Relaxed crystal structures

Hg2Mo2O7 (P-1), relaxed in r2SCAN+rVV10:
{"group": "P-1", "cell": {"a": 7.058, "b": 7.086, "c": 8.05, "alpha": 65, "beta": 65.81, "gamma": 66.45}, "sites": [["Hg", "2i", 0.1238, 0.3208, 0.3779], ["Hg", "2i", 0.3125, 0.1727, 0.6339], ["Mo", "2i", 0.2021, 0.62, 0.8787], ["Mo", "2i", 0.3093, 0.8728, 0.1384], ["O", "2i", 0.0451, 0.4884, 0.8354], ["O", "2i", 0.0914, 0.0987, 0.1766], ["O", "2i", 0.1955, 0.7953, 0.0076], ["O", "2i", 0.2708, 0.6772, 0.3567], ["O", "2i", 0.3356, 0.741, 0.6491], ["O", "2i", 0.3995, 0.3889, 0.9566], ["O", "2i", 0.4687, 0.047, 0.8475]]}

Hg2Nb2O7 (Fd-3m), relaxed in r2SCAN+rVV10:
{"group": "Fd-3m", "origin": 2, "cell": {"a": 10.451}, "sites": [["Hg", "16d", 0.5, 0.5, 0.5], ["Nb", "16c", 0, 0, 0], ["O", "48f", 0.3156, 0.125, 0.125], ["O", "8b", 0.375, 0.375, 0.375]]}

Y2Pd2O7 (Fd-3m), relaxed in r2SCAN+rVV10:
{"group": "Fd-3m", "origin": 2, "cell": {"a": 10.114}, "sites": [["Y", "16d", 0.5, 0.5, 0.5], ["Pd", "16c", 0, 0, 0], ["O", "48f", 0.3383, 0.125, 0.125], ["O", "8b", 0.375, 0.375, 0.375]]}

Sr2Bi2O7 (Imma), relaxed in r2SCAN+rVV10:
{"group": "Imma", "cell": {"a": 7.791, "b": 10.77, "c": 7.862}, "sites": [["Sr", "4a", 0, 0, 0], ["Sr", "4d", 0.25, 0.25, 0.75], ["Bi", "4c", 0.25, 0.25, 0.25], ["Bi", "4b", 0, 0, 0.5], ["O", "4e", 0, 0.25, 0.1465], ["O", "8h", 0, 0.4048, 0.7256], ["O", "16j", 0.2118, 0.3815, 0.4406]]}

Ba2Bi2O7 (Imma), relaxed in r2SCAN+rVV10:
{"group": "Imma", "cell": {"a": 7.986, "b": 10.995, "c": 8.141}, "sites": [["Ba", "4a", 0, 0, 0], ["Ba", "4d", 0.25, 0.25, 0.75], ["Bi", "4c", 0.25, 0.25, 0.25], ["Bi", "4b", 0, 0, 0.5], ["O", "4e", 0, 0.25, 0.148], ["O", "8h", 0, 0.4083, 0.7153], ["O", "16j", 0.2042, 0.3808, 0.433]]}

Ra2Bi2O7 (Imma), relaxed in r2SCAN+rVV10:
{"group": "Imma", "cell": {"a": 8.085, "b": 11.119, "c": 8.281}, "sites": [["Ra", "4a", 0, 0, 0], ["Ra", "4d", 0.25, 0.25, 0.75], ["Bi", "4c", 0.25, 0.25, 0.25], ["Bi", "4b", 0, 0, 0.5], ["O", "4e", 0, 0.25, 0.1488], ["O", "8h", 0, 0.4101, 0.7104], ["O", "16j", 0.2009, 0.3804, 0.4296]]}

Sn2Nb2O7 (Fd-3m), relaxed in r2SCAN+rVV10:
{"group": "Fd-3m", "origin": 2, "cell": {"a": 10.588}, "sites": [["Sn", "16d", 0.5, 0.5, 0.5], ["Nb", "16c", 0, 0, 0], ["O", "48f", 0.3143, 0.125, 0.125], ["O", "8b", 0.375, 0.375, 0.375]]}

Sn2Nb2O7 (Cc), relaxed in r2SCAN+rVV10:
{"group": "Cc", "cell": {"a": 10.778, "b": 10.493, "c": 7.551, "beta": 134.12}, "sites": [["Sn", "4a", 0, 0.0059, 0], ["Sn", "4a", 0.247, 0.2694, 0.5313], ["Nb", "4a", 0.0303, 0.4981, 0.0505], ["Nb", "4a", 0.2751, 0.2491, 0.04], ["O", "4a", 0.0498, 0.4325, 0.3093], ["O", "4a", 0.0529, 0.1853, 0.8249], ["O", "4a", 0.2362, 0.3694, 0.8005], ["O", "4a", 0.2416, 0.3813, 0.184], ["O", "4a", 0.3732, 0.1254, 0.313], ["O", "4a", 0.3775, 0.1303, 0.958], ["O", "4a", 0.4199, 0.4088, 0.6744]]}

Ba2Bi2O7 (R-3m), relaxed in r2SCAN+rVV10:
{"group": "R-3m", "cell": {"a": 7.999, "c": 19.542}, "sites": [["Ba", "3a", 0, 0, 0], ["Ba", "9d", 0.5, 0, 0.5], ["Bi", "3b", 0, 0, 0.5], ["Bi", "9e", 0.5, 0, 0], ["O", "6c", 0, 0, 0.1178], ["O", "18h", 0.1294, 0.8706, 0.6905], ["O", "18h", 0.1305, 0.8695, 0.4404]]}

Pb2Ac2O7 (Imma), relaxed in r2SCAN+rVV10:
{"group": "Imma", "cell": {"a": 7.904, "b": 11.129, "c": 7.905}, "sites": [["Ac", "4a", 0, 0, 0], ["Ac", "4d", 0.25, 0.25, 0.75], ["Pb", "4c", 0.25, 0.25, 0.25], ["Pb", "4b", 0, 0, 0.5], ["O", "4e", 0, 0.25, 0.1321], ["O", "8h", 0, 0.3923, 0.7379], ["O", "16j", 0.2131, 0.3824, 0.449]]}

Pb2Ac2O7 (P21), relaxed in r2SCAN+rVV10:
{"group": "P2_1", "cell": {"a": 8.382, "b": 5.942, "c": 14.04, "beta": 98.65}, "sites": [["Pb", "2a", 0.0296, 0.75, 0.1176], ["Pb", "2a", 0.5288, 0.7513, 0.1222], ["Pb", "2a", 0.0749, 0.2672, 0.3187], ["Pb", "2a", 0.5851, 0.2709, 0.3238], ["Ac", "2a", 0.2802, 0.24, 0.1187], ["Ac", "2a", 0.7695, 0.2451, 0.0922], ["Ac", "2a", 0.352, 0.7723, 0.3905], ["Ac", "2a", 0.8564, 0.8243, 0.4271], ["O", "2a", 0.0414, 0.0324, 0.017], ["O", "2a", 0.4679, 0.0272, 0.0202], ["O", "2a", 0.0173, 0.426, 0.1788], ["O", "2a", 0.5661, 0.4233, 0.1769], ["O", "2a", 0.129, 0.9646, 0.23], ["O", "2a", 0.484, 0.9735, 0.2337], ["O", "2a", 0.0822, 0.5486, 0.4122], ["O", "2a", 0.6226, 0.5846, 0.3854], ["O", "2a", 0.13, 0.044, 0.4348], ["O", "2a", 0.594, 0.0623, 0.4472], ["O", "2a", 0.272, 0.6661, 0.0878], ["O", "2a", 0.7725, 0.8159, 0.0949], ["O", "2a", 0.3229, 0.3678, 0.3003], ["O", "2a", 0.8214, 0.1566, 0.2915]]}
